Relaxed structures from a DFT study of interstitial Ni at the As core of the 90° Shockley partial in GaAs (F-43m)

They can include metastable forms and reference structures, such as a clean host or a free molecule. Learned potentials proposed many of the starting structures, and made any amorphous part.

The defect in the dipole's cell (As288Ga288Ni, charge +1, net moment 1 μB), relaxed in r2SCAN:
577
Lattice="19.6274 -19.6999 0.0151 21.968 19.6999 -0.0305 0 0 16.0337" pbc="T T T"
Ga 22.729 -15.994 0.009
Ga 18.017 -12.702 0.008
As 10.987 -10.236 0.019
As 17.976 -10.243 0.006
Ga 20.294 -9.432 0.004
As 20.321 -6.975 0.004
As 27.198 -6.999 -0.002
Ga 22.637 -6.158 0
Ga 29.503 -6.213 0.015
Ga 8.595 -6.12 0.016
As 29.552 -3.762 0.009
As 36.219 -3.787 -0.008
As 8.503 -3.661 0.017
As 22.748 -3.7 -0.002
Ga 3.809 -2.87 0.012
Ga 18.18 -2.869 -0.002
As 18.513 -0.425 -0.004
Ga 1.109 0.418 0.014
As 28.197 2.815 0.015
As 14.353 3 -0.008
Ga 16.64 3.753 -0.004
As 30.62 6.118 0.031
As 16.71 6.187 0.004
As 23.583 6.158 -0.005
Ga 19.005 6.992 -0.004
Ga 25.916 6.97 0.008
Ga 32.95 6.981 -0.013
As 12.134 9.41 -0.013
As 19.023 9.439 0.001
As 25.949 9.433 -0.001
Ga 14.429 10.209 0.026
Ga 21.321 10.263 -0.007
Ga 28.275 10.256 0.013
As 21.279 12.719 -0.01
As 28.247 12.722 -0.005
Ga 16.683 13.47 -0.008
Ga 23.583 13.54 -0.013
As 23.472 15.997 -0.023
Ga 18.845 16.798 -0.02
As 3.456 -0.418 0.068
Ga 7.899 0.413 0.064
As 14.4 12.648 0.07
Ga 31.85 -2.992 0.222
Ga 30.678 3.642 0.15
Ga 13.889 0.619 0.254
As 32.356 -0.596 0.762
Ga 11.629 0.614 1.318
As 34.678 -0.599 1.744
Ga 12.176 -6.053 1.944
As 12.234 -3.57 1.856
As 28.735 -0.527 1.948
Ga 24.289 0.407 1.923
As 10.968 2.933 1.899
Ga 8.706 7.01 1.946
As 16.998 -16.813 2.007
Ga 19.299 -15.982 2.013
As 19.178 -13.531 2.01
As 26.048 -13.506 1.988
Ga 14.513 -12.706 2.014
Ga 21.481 -12.714 2.008
As 21.44 -10.262 2.006
As 28.308 -10.261 1.989
As 14.484 -10.234 2.008
Ga 30.616 -9.51 2.002
Ga 9.816 -9.389 2.029
Ga 16.816 -9.419 2.013
Ga 23.741 -9.44 2.005
As 30.603 -7.084 2.008
As 16.842 -6.955 2.018
As 23.76 -6.992 2.004
As 9.826 -6.897 2.016
Ga 19.177 -6.151 2.01
Ga 26.064 -6.194 1.999
As 5.022 -3.673 2.025
As 19.293 -3.692 2.014
As 26.141 -3.743 1.996
Ga 28.446 -2.975 2.008
Ga 35.086 -3.019 2.006
Ga 21.627 -2.865 1.998
Ga 14.673 -2.815 1.98
As 21.938 -0.418 1.977
Ga 17.485 0.422 2.024
Ga 39.276 0.433 1.969
As 4.241 2.872 1.998
As 17.71 2.874 2.002
As 24.577 2.854 1.97
Ga 26.933 3.65 1.99
Ga 20.016 3.702 2
Ga 34.368 3.696 1.971
Ga 6.493 3.757 1.961
Ga 13.212 3.822 1.972
As 27.094 6.121 2
As 13.271 6.239 2.002
As 20.128 6.155 2.001
As 34.141 6.15 1.992
Ga 29.448 6.932 2.043
Ga 15.576 6.987 2.009
Ga 22.438 6.985 2
As 15.58 9.422 2.025
As 22.473 9.443 2
As 29.464 9.424 2.017
Ga 17.871 10.243 2.007
Ga 24.787 10.268 2
As 17.829 12.691 2.006
As 24.76 12.73 1.995
Ga 20.115 13.524 1.996
Ga 27.077 13.565 2.001
As 20.003 15.978 1.984
Ga 22.283 16.814 1.979
As 21.965 19.272 1.981
Ga 32.884 -6.295 2.115
Ga 7.341 -2.801 2.062
As 15.188 -0.401 2.061
Ga 4.641 0.426 2.061
As 32.838 -3.863 2.239
As 7.027 -0.347 2.201
Ni 29.703 2.767 2.235
As 32.008 2.756 2.18
Ga 30.927 0.493 2.488
As 11.754 -0.366 3.652
Ga 11.176 -2.759 3.915
As 38.074 -0.425 3.911
Ga 27.555 0.337 3.888
Ga 35.686 0.42 3.865
Ga 9.859 3.806 3.93
As 9.849 6.234 3.944
As 20.446 -16.823 4.017
Ga 22.735 -15.991 4.018
As 15.693 -13.535 4.015
As 22.622 -13.543 4.013
Ga 18.012 -12.713 4.015
Ga 24.912 -12.722 4.007
As 17.976 -10.256 4.013
As 24.866 -10.278 4.008
As 10.994 -10.238 4.028
Ga 27.161 -9.483 3.998
Ga 13.317 -9.374 4.007
Ga 20.293 -9.443 4.011
As 27.155 -7.051 4.005
As 20.32 -6.988 4.01
As 13.326 -6.889 3.985
Ga 29.465 -6.341 4.014
Ga 22.63 -6.168 4.007
Ga 15.683 -6.106 4.02
Ga 8.67 -6.009 4.027
As 29.45 -3.929 4.004
As 36.228 -3.759 4.024
As 22.732 -3.717 4.001
As 15.772 -3.64 4.03
As 8.693 -3.5 4.03
Ga 3.783 -2.883 4.018
Ga 25.042 -2.913 3.997
Ga 18.153 -2.849 4.017
As 25.274 -0.47 3.969
As 3.448 -0.426 4.017
Ga 1.127 0.423 3.994
Ga 20.855 0.422 4.018
As 28.082 2.732 3.961
As 14.287 2.877 3.96
As 21.143 2.871 4.004
As 35.457 2.87 4.003
As 7.576 2.995 3.988
Ga 16.583 3.691 4.003
Ga 23.476 3.697 3.994
Ga 37.789 3.707 3.985
As 16.683 6.144 4.012
As 23.598 6.159 3.998
Ga 12.14 7.019 4.004
Ga 18.984 6.964 4.005
Ga 25.929 6.983 3.992
Ga 32.966 6.978 4.021
As 12.13 9.444 4.01
As 19.011 9.416 4.006
As 25.971 9.454 3.999
Ga 14.438 10.199 4.037
Ga 21.31 10.25 4.004
Ga 28.301 10.297 4.009
As 21.271 12.706 3.999
As 28.305 12.782 3.999
Ga 16.684 13.488 4.016
Ga 23.572 13.529 3.996
As 23.454 15.984 3.986
Ga 18.845 16.821 3.978
As 18.503 -0.406 4.069
Ga 14.054 0.41 4.053
Ga 30.784 3.666 4.139
As 30.63 6.131 4.085
As 14.418 12.628 4.077
Ga 31.65 -3.025 4.239
Ga 8.058 0.608 4.275
As 31.104 -0.621 4.767
Ga 10.314 0.606 5.339
As 28.806 -0.636 5.757
As 34.771 -0.473 5.919
Ga 39.25 0.421 5.927
As 10.944 2.925 5.91
As 16.979 -16.822 6.023
Ga 19.287 -15.993 6.022
As 19.169 -13.539 6.022
As 26.047 -13.504 6.024
Ga 14.524 -12.694 6.019
Ga 21.475 -12.722 6.02
As 21.433 -10.268 6.018
As 28.311 -10.261 6.003
As 14.491 -10.228 6.007
Ga 30.612 -9.485 6.031
Ga 9.821 -9.387 6.033
Ga 16.822 -9.42 6.015
Ga 23.734 -9.448 6.011
As 30.603 -7.057 6.04
As 16.853 -6.961 6.01
As 23.751 -7 6.013
As 9.828 -6.898 6.03
Ga 19.185 -6.152 6.013
Ga 26.055 -6.214 6.012
Ga 12.174 -6.052 6.009
As 26.113 -3.771 6.01
As 4.998 -3.702 6.014
As 19.306 -3.696 6.009
As 12.224 -3.564 6.005
Ga 28.41 -3.041 5.988
Ga 21.641 -2.867 6.01
Ga 35.072 -2.939 6.013
Ga 7.306 -2.823 6.014
As 21.964 -0.419 6.017
Ga 4.475 0.423 6.047
Ga 24.286 0.431 5.998
As 4.237 2.88 6.01
As 17.692 2.868 6.012
As 24.643 2.874 5.99
Ga 13.234 3.721 5.972
Ga 20.011 3.69 6.005
Ga 27.014 3.702 5.986
Ga 34.256 3.702 6.041
Ga 6.5 3.759 6.018
As 20.125 6.148 6.008
As 13.259 6.167 5.992
As 27.096 6.16 5.999
As 34.17 6.163 6.015
Ga 8.711 7.003 5.965
Ga 15.557 6.964 6.017
Ga 22.439 6.974 6.001
As 15.574 9.405 6.038
As 22.47 9.433 6.005
As 29.461 9.457 6.025
Ga 17.869 10.225 6.01
Ga 24.786 10.252 6.004
As 17.836 12.671 6.008
As 24.751 12.713 5.999
Ga 20.114 13.529 6.001
Ga 27.066 13.542 5.997
As 20.001 15.988 5.987
Ga 22.285 16.823 5.988
As 21.976 19.283 5.963
Ga 32.894 -6.282 6.09
Ga 14.635 -2.785 6.057
As 6.763 -0.408 6.096
Ga 17.321 0.425 6.069
Ga 29.437 6.982 6.058
As 32.856 -3.846 6.166
As 14.926 -0.335 6.196
As 31.936 2.826 6.186
Ga 32.536 0.426 6.449
As 10.19 -0.393 7.656
Ga 10.817 -2.785 7.916
As 25.493 -0.427 7.936
Ga 27.889 0.407 7.891
Ga 35.925 0.392 7.879
Ga 9.873 3.775 7.928
As 20.44 -16.825 8.028
Ga 22.729 -15.993 8.028
As 15.689 -13.528 8.028
As 22.629 -13.539 8.024
Ga 18.009 -12.707 8.028
Ga 24.91 -12.68 8.017
As 10.984 -10.249 8.039
As 17.973 -10.247 8.025
As 24.881 -10.238 8.016
Ga 13.317 -9.414 8.015
Ga 20.292 -9.433 8.022
Ga 27.185 -9.441 8.007
As 20.322 -6.975 8.022
As 27.2 -6.995 8.017
As 13.353 -6.941 7.992
Ga 22.639 -6.155 8.018
Ga 29.503 -6.205 8.036
Ga 8.595 -6.119 8.034
Ga 15.701 -6.14 8.018
As 36.221 -3.79 8.002
As 8.502 -3.661 8.034
As 15.823 -3.683 8.014
As 22.755 -3.695 8.017
As 29.556 -3.748 8.03
Ga 3.807 -2.871 8.029
Ga 18.182 -2.869 8.018
Ga 25.075 -2.87 8.009
As 18.519 -0.424 8.018
As 38.223 -0.436 7.963
Ga 1.107 0.417 8.033
Ga 20.842 0.424 8.002
As 28.196 2.847 7.977
As 35.459 2.83 8.021
As 7.63 2.884 7.998
As 21.149 2.87 8.006
As 14.355 3.001 8.01
Ga 23.489 3.701 7.997
Ga 37.768 3.715 8.006
Ga 16.641 3.754 8.015
As 9.843 6.206 7.963
As 16.711 6.189 8.021
As 23.59 6.157 8.009
Ga 12.141 6.981 7.994
Ga 19.007 6.994 8.013
Ga 25.922 6.965 8.014
Ga 32.946 6.962 8.02
As 12.135 9.41 8.004
As 19.023 9.44 8.018
As 25.952 9.429 8.012
Ga 14.429 10.21 8.041
Ga 21.321 10.263 8.01
Ga 28.274 10.26 8.029
As 21.279 12.719 8.006
As 28.246 12.725 8.012
Ga 16.684 13.468 8.006
Ga 23.583 13.539 8.004
As 23.47 15.996 7.994
Ga 18.844 16.799 7.995
As 3.454 -0.418 8.086
Ga 7.899 0.412 8.08
Ga 30.591 3.622 8.12
As 30.609 6.107 8.055
As 14.4 12.65 8.083
Ga 31.866 -3.015 8.232
Ga 13.889 0.619 8.273
As 32.423 -0.624 8.741
Ga 11.63 0.615 9.331
As 34.718 -0.613 9.757
As 12.234 -3.571 9.873
Ga 24.32 0.422 9.947
As 10.968 2.934 9.914
As 16.989 -16.815 10.028
Ga 19.293 -15.983 10.031
As 19.177 -13.531 10.028
As 26.049 -13.506 10.005
Ga 14.477 -12.742 10.032
Ga 21.481 -12.712 10.025
As 14.469 -10.26 10.026
As 21.442 -10.259 10.023
As 28.309 -10.26 10.006
Ga 30.617 -9.509 10.018
Ga 9.817 -9.391 10.047
Ga 16.804 -9.432 10.031
Ga 23.744 -9.434 10.023
As 30.605 -7.083 10.025
As 16.839 -6.964 10.035
As 23.768 -6.982 10.021
As 9.827 -6.899 10.033
Ga 19.176 -6.153 10.028
Ga 26.072 -6.178 10.017
Ga 12.175 -6.055 9.962
As 5.02 -3.674 10.042
As 19.299 -3.692 10.032
As 26.161 -3.721 10.014
Ga 35.099 -3.033 10.024
Ga 21.636 -2.86 10.017
Ga 28.465 -2.937 10.03
Ga 14.673 -2.815 9.997
As 28.783 -0.478 9.963
As 21.962 -0.411 9.998
Ga 17.486 0.423 10.042
Ga 39.27 0.432 9.987
As 4.245 2.872 10.014
As 17.72 2.875 10.018
As 24.641 2.868 9.999
Ga 34.16 3.576 10.024
Ga 20.03 3.701 10.015
Ga 27.015 3.662 10.014
Ga 6.496 3.757 9.977
Ga 13.211 3.823 9.988
As 27.094 6.132 10.017
As 34.107 6.076 10.013
As 13.272 6.239 10.018
As 20.132 6.156 10.017
Ga 8.707 7.01 9.963
Ga 15.576 6.989 10.025
Ga 22.443 6.983 10.016
As 15.58 9.425 10.041
As 22.474 9.441 10.016
As 29.464 9.431 10.033
Ga 17.871 10.244 10.023
Ga 24.79 10.262 10.017
As 17.828 12.692 10.023
As 24.76 12.725 10.011
Ga 20.114 13.524 10.012
Ga 27.076 13.565 10.018
As 20 15.978 10
Ga 22.281 16.813 9.996
As 21.961 19.272 9.999
Ga 32.888 -6.3 10.132
Ga 7.34 -2.801 10.078
As 15.189 -0.401 10.078
Ga 4.641 0.425 10.078
Ga 29.44 6.943 10.063
As 7.027 -0.347 10.217
As 31.713 2.772 10.17
As 32.847 -3.868 10.258
Ga 31.027 0.396 10.474
As 11.751 -0.365 11.666
Ga 11.175 -2.759 11.931
As 38.071 -0.428 11.932
Ga 27.639 0.396 11.922
Ga 35.683 0.416 11.902
Ga 9.86 3.806 11.946
As 20.452 -16.824 12.028
Ga 22.739 -15.99 12.032
As 15.683 -13.54 12.03
As 22.624 -13.542 12.029
Ga 18.006 -12.716 12.03
Ga 24.913 -12.72 12.023
As 10.983 -10.26 12.043
As 17.974 -10.258 12.029
As 24.868 -10.276 12.024
Ga 27.163 -9.48 12.014
Ga 13.306 -9.387 12.021
Ga 20.293 -9.44 12.027
As 20.326 -6.983 12.026
As 27.158 -7.048 12.021
As 13.322 -6.898 12
Ga 29.466 -6.337 12.027
Ga 22.639 -6.156 12.023
Ga 15.679 -6.111 12.036
Ga 8.669 -6.009 12.042
As 29.456 -3.922 12.018
As 36.229 -3.763 12.05
As 22.753 -3.7 12.018
As 15.771 -3.643 12.045
As 8.692 -3.5 12.045
Ga 3.783 -2.883 12.035
Ga 25.068 -2.881 12.014
Ga 18.153 -2.85 12.031
As 3.447 -0.427 12.034
As 25.337 -0.427 11.988
Ga 1.126 0.422 12.011
Ga 20.86 0.423 12.032
As 28.155 2.82 12.048
As 14.286 2.878 11.973
As 21.157 2.872 12.018
As 35.418 2.86 12.013
As 7.578 2.994 12.004
Ga 16.582 3.693 12.013
Ga 23.496 3.698 12.012
Ga 37.759 3.702 11.993
As 16.683 6.145 12.027
As 9.849 6.233 11.96
As 23.6 6.16 12.017
Ga 32.944 6.947 12.024
Ga 12.14 7.018 12.02
Ga 18.985 6.966 12.02
Ga 25.933 6.977 12.022
As 12.131 9.443 12.025
As 19.011 9.418 12.022
As 25.973 9.449 12.019
Ga 21.31 10.249 12.019
Ga 28.301 10.298 12.028
As 21.27 12.706 12.016
As 28.304 12.782 12.016
Ga 16.685 13.485 12.036
Ga 23.572 13.527 12.012
As 23.454 15.983 12.002
Ga 18.845 16.818 11.997
As 18.507 -0.406 12.083
Ga 14.052 0.411 12.067
As 30.601 6.096 12.093
Ga 14.439 10.199 12.055
As 14.418 12.628 12.097
Ga 30.575 3.609 12.169
Ga 31.662 -3.04 12.264
Ga 8.058 0.608 12.291
As 31.143 -0.635 12.795
Ga 10.314 0.606 13.357
As 28.837 -0.633 13.783
Ga 39.246 0.419 13.946
As 10.944 2.925 13.927
As 16.987 -16.823 14.018
Ga 19.292 -15.992 14.029
As 19.171 -13.538 14.035
As 26.048 -13.504 14.04
Ga 14.519 -12.697 14.034
Ga 21.476 -12.721 14.034
As 21.435 -10.267 14.033
As 28.311 -10.262 14.018
As 14.489 -10.23 14.022
Ga 30.612 -9.487 14.045
Ga 9.818 -9.39 14.044
Ga 16.82 -9.421 14.031
Ga 23.735 -9.446 14.026
As 16.852 -6.962 14.025
As 23.753 -6.997 14.028
As 9.826 -6.9 14.044
Ga 19.185 -6.152 14.028
Ga 26.058 -6.21 14.027
Ga 12.172 -6.054 14.023
As 26.118 -3.765 14.026
As 4.998 -3.703 14.031
As 19.307 -3.696 14.023
As 12.223 -3.565 14.019
Ga 28.417 -3.038 14.004
Ga 21.642 -2.867 14.023
Ga 35.069 -2.94 14.038
Ga 7.307 -2.824 14.03
As 34.762 -0.475 13.953
As 21.967 -0.419 14.028
Ga 24.288 0.432 14.01
As 4.238 2.88 14.026
As 17.687 2.868 14.022
As 24.627 2.876 14.03
Ga 13.234 3.721 13.987
Ga 20.004 3.691 14.012
Ga 26.995 3.694 14.033
Ga 6.502 3.758 14.034
As 20.124 6.149 14.023
As 13.259 6.167 14.008
As 27.089 6.154 14.04
As 34.164 6.158 14.025
Ga 8.711 7.002 13.981
Ga 15.557 6.964 14.033
Ga 22.437 6.976 14.019
As 22.47 9.434 14.022
As 29.459 9.451 14.041
Ga 17.869 10.225 14.028
Ga 24.786 10.252 14.022
As 17.835 12.671 14.028
As 24.751 12.713 14.015
Ga 20.114 13.528 14.018
Ga 27.066 13.541 14.014
As 20.002 15.987 14.006
Ga 22.285 16.822 14.005
As 21.974 19.282 13.981
As 30.604 -7.059 14.053
Ga 32.894 -6.283 14.112
Ga 14.633 -2.786 14.071
As 6.764 -0.409 14.113
Ga 4.476 0.424 14.063
Ga 17.318 0.425 14.081
Ga 34.232 3.696 14.051
Ga 29.431 6.975 14.068
As 15.574 9.405 14.055
As 32.855 -3.848 14.199
As 14.923 -0.335 14.21
As 31.906 2.821 14.195
Ga 32.531 0.432 14.506
As 10.191 -0.394 15.674
Ga 10.818 -2.786 15.932
Ga 27.86 0.387 15.921
Ga 35.92 0.384 15.91
Ga 9.874 3.775 15.945
As 20.44 -16.825 16.04
As 15.699 -13.52 16.04
As 22.628 -13.539 16.039
Ga 24.909 -12.681 16.032
As 24.88 -10.24 16.032
Ga 13.321 -9.406 16.029
Ga 27.183 -9.444 16.022
As 13.354 -6.935 16.006
Ga 15.703 -6.138 16.032
As 15.821 -3.682 16.028
Ga 25.066 -2.881 16.024
As 25.471 -0.441 15.951
As 38.22 -0.437 15.986
Ga 20.833 0.422 16.01
As 35.507 2.838 15.996
As 7.63 2.884 16.016
As 21.119 2.87 16.019
Ga 23.446 3.704 16.012
Ga 37.805 3.723 16.001
As 9.843 6.206 15.98
Ga 12.141 6.981 16.01
